Relaxed structures from a DFT study of Mg on Au's site in Au (Fm-3m)

They can include metastable forms and reference structures, such as a clean host or a free molecule. Learned potentials proposed many of the starting structures, and made any amorphous part.

A periodic cell (Au215Mg), relaxed in r2SCAN:
216
Lattice="0 12.3734 12.3734 12.3734 0 12.3734 12.3734 12.3734 0" pbc="T T T"
Mg 0 0 0
Au 2.042 2.042 0
Au 4.127 4.127 0
Au 6.187 6.187 0
Au 8.247 8.247 0
Au 10.331 10.331 0
Au 2.042 0 2.042
Au 0 2.042 2.042
Au 12.373 10.331 2.042
Au 10.331 12.373 2.042
Au 4.12 2.062 2.062
Au 2.062 4.12 2.062
Au 6.187 4.124 2.063
Au 4.124 6.187 2.063
Au 8.249 6.187 2.063
Au 6.187 8.249 2.063
Au 10.312 8.254 2.062
Au 8.254 10.312 2.062
Au 4.127 0 4.127
Au 2.062 2.062 4.12
Au 6.187 2.063 4.124
Au 0 4.127 4.127
Au 4.125 4.125 4.125
Au 8.249 4.124 4.124
Au 2.063 6.187 4.124
Au 6.187 6.187 4.124
Au 10.311 6.187 4.124
Au 4.124 8.249 4.124
Au 8.249 8.249 4.125
Au 12.373 8.247 4.127
Au 6.187 10.311 4.124
Au 10.312 10.312 4.12
Au 8.247 12.373 4.127
Au 12.373 12.373 4.125
Au 6.187 0 6.187
Au 4.124 2.063 6.187
Au 8.249 2.063 6.187
Au 2.063 4.124 6.187
Au 6.187 4.124 6.187
Au 10.311 4.124 6.187
Au 0 6.187 6.187
Au 4.124 6.187 6.187
Au 8.249 6.187 6.187
Au 12.373 6.187 6.187
Au 2.063 8.249 6.187
Au 6.187 8.249 6.187
Au 10.311 8.249 6.187
Au 14.436 8.249 6.187
Au 4.124 10.311 6.187
Au 8.249 10.311 6.187
Au 12.373 10.31 6.183
Au 16.498 10.311 6.187
Au 6.187 12.373 6.187
Au 10.31 12.373 6.183
Au 14.437 12.373 6.183
Au 8.249 14.436 6.187
Au 12.373 14.437 6.183
Au 10.311 16.498 6.187
Au 8.247 0 8.247
Au 6.187 2.063 8.249
Au 4.124 4.124 8.249
Au 8.249 4.125 8.249
Au 12.373 4.127 8.247
Au 2.063 6.187 8.249
Au 6.187 6.187 8.249
Au 10.311 6.187 8.249
Au 14.436 6.187 8.249
Au 0 8.247 8.247
Au 4.125 8.249 8.249
Au 8.249 8.249 8.249
Au 12.373 8.249 8.249
Au 16.497 8.249 8.249
Au 6.187 10.311 8.249
Au 10.312 10.312 8.249
Au 14.435 10.312 8.249
Au 18.56 10.311 8.249
Au 4.127 12.373 8.247
Au 8.249 12.373 8.249
Au 12.373 12.373 8.247
Au 16.498 12.373 8.249
Au 6.187 14.436 8.249
Au 10.312 14.435 8.249
Au 14.435 14.435 8.249
Au 8.249 16.497 8.249
Au 12.373 16.498 8.249
Au 10.311 18.56 8.249
Au 10.312 2.062 8.254
Au 2.062 10.312 8.254
Au 10.331 0 10.331
Au 12.373 2.042 10.331
Au 8.254 2.062 10.312
Au 6.187 4.124 10.311
Au 10.312 4.12 10.312
Au 4.124 6.187 10.311
Au 8.249 6.187 10.311
Au 12.373 6.183 10.31
Au 16.498 6.187 10.311
Au 6.187 8.249 10.311
Au 10.312 8.249 10.312
Au 14.435 8.249 10.312
Au 18.56 8.249 10.311
Au 2.062 8.254 10.312
Au 0 10.331 10.331
Au 4.12 10.312 10.312
Au 8.249 10.312 10.312
Au 12.373 10.311 10.311
Au 16.498 10.312 10.312
Au 2.042 12.373 10.331
Au 6.183 12.373 10.31
Au 10.311 12.373 10.311
Au 14.436 12.373 10.311
Au 18.563 12.373 10.31
Au 8.249 14.435 10.312
Au 12.373 14.436 10.311
Au 16.498 14.435 10.312
Au 6.187 16.498 10.311
Au 10.312 16.498 10.312
Au 14.435 16.498 10.312
Au 8.249 18.56 10.311
Au 12.373 18.563 10.31
Au 10.331 2.042 12.373
Au 8.247 4.127 12.373
Au 12.373 4.125 12.373
Au 6.187 6.187 12.373
Au 10.31 6.183 12.373
Au 14.437 6.183 12.373
Au 4.127 8.247 12.373
Au 8.249 8.249 12.373
Au 12.373 8.247 12.373
Au 16.498 8.249 12.373
Au 2.042 10.331 12.373
Au 6.183 10.31 12.373
Au 10.311 10.311 12.373
Au 14.436 10.311 12.373
Au 18.563 10.31 12.373
Au 4.125 12.373 12.373
Au 8.247 12.373 12.373
Au 12.373 12.373 12.373
Au 16.5 12.373 12.373
Au 20.622 12.373 12.373
Au 6.183 14.437 12.373
Au 10.311 14.436 12.373
Au 14.436 14.436 12.373
Au 18.563 14.437 12.373
Au 8.249 16.498 12.373
Au 12.373 16.5 12.373
Au 16.498 16.498 12.373
Au 10.31 18.563 12.373
Au 14.437 18.563 12.373
Au 12.373 20.622 12.373
Au 8.249 6.187 14.436
Au 12.373 6.183 14.437
Au 6.187 8.249 14.436
Au 10.312 8.249 14.435
Au 14.435 8.249 14.435
Au 8.249 10.312 14.435
Au 12.373 10.311 14.436
Au 16.498 10.312 14.435
Au 6.183 12.373 14.437
Au 10.311 12.373 14.436
Au 14.436 12.373 14.436
Au 18.563 12.373 14.437
Au 8.249 14.435 14.435
Au 12.373 14.436 14.436
Au 16.498 14.435 14.435
Au 20.627 14.435 14.435
Au 10.312 16.498 14.435
Au 14.435 16.498 14.435
Au 18.56 16.498 14.436
Au 22.685 16.493 14.435
Au 12.373 18.563 14.437
Au 16.498 18.56 14.436
Au 14.435 20.627 14.435
Au 16.493 22.685 14.435
Au 10.311 6.187 16.498
Au 8.249 8.249 16.497
Au 12.373 8.249 16.498
Au 6.187 10.311 16.498
Au 10.312 10.312 16.498
Au 14.435 10.312 16.498
Au 8.249 12.373 16.498
Au 12.373 12.373 16.5
Au 16.498 12.373 16.498
Au 10.312 14.435 16.498
Au 14.435 14.435 16.498
Au 18.56 14.436 16.498
Au 22.685 14.435 16.493
Au 12.373 16.498 16.498
Au 16.497 16.497 16.497
Au 20.622 16.498 16.498
Au 14.436 18.56 16.498
Au 18.56 18.56 16.498
Au 16.498 20.622 16.498
Au 14.435 22.685 16.493
Au 10.311 8.249 18.56
Au 8.249 10.311 18.56
Au 12.373 10.31 18.563
Au 10.31 12.373 18.563
Au 14.437 12.373 18.563
Au 12.373 14.437 18.563
Au 16.498 14.436 18.56
Au 14.436 16.498 18.56
Au 18.56 16.498 18.56
Au 16.498 18.56 18.56
Au 20.622 18.56 18.56
Au 18.56 20.622 18.56
Au 12.373 12.373 20.622
Au 14.435 14.435 20.627
Au 16.498 16.498 20.622
Au 18.56 18.56 20.622
Au 20.622 20.622 20.622
Au 22.685 22.685 20.627
Au 16.493 14.435 22.685
Au 14.435 16.493 22.685
Au 22.685 20.627 22.685
Au 20.627 22.685 22.685
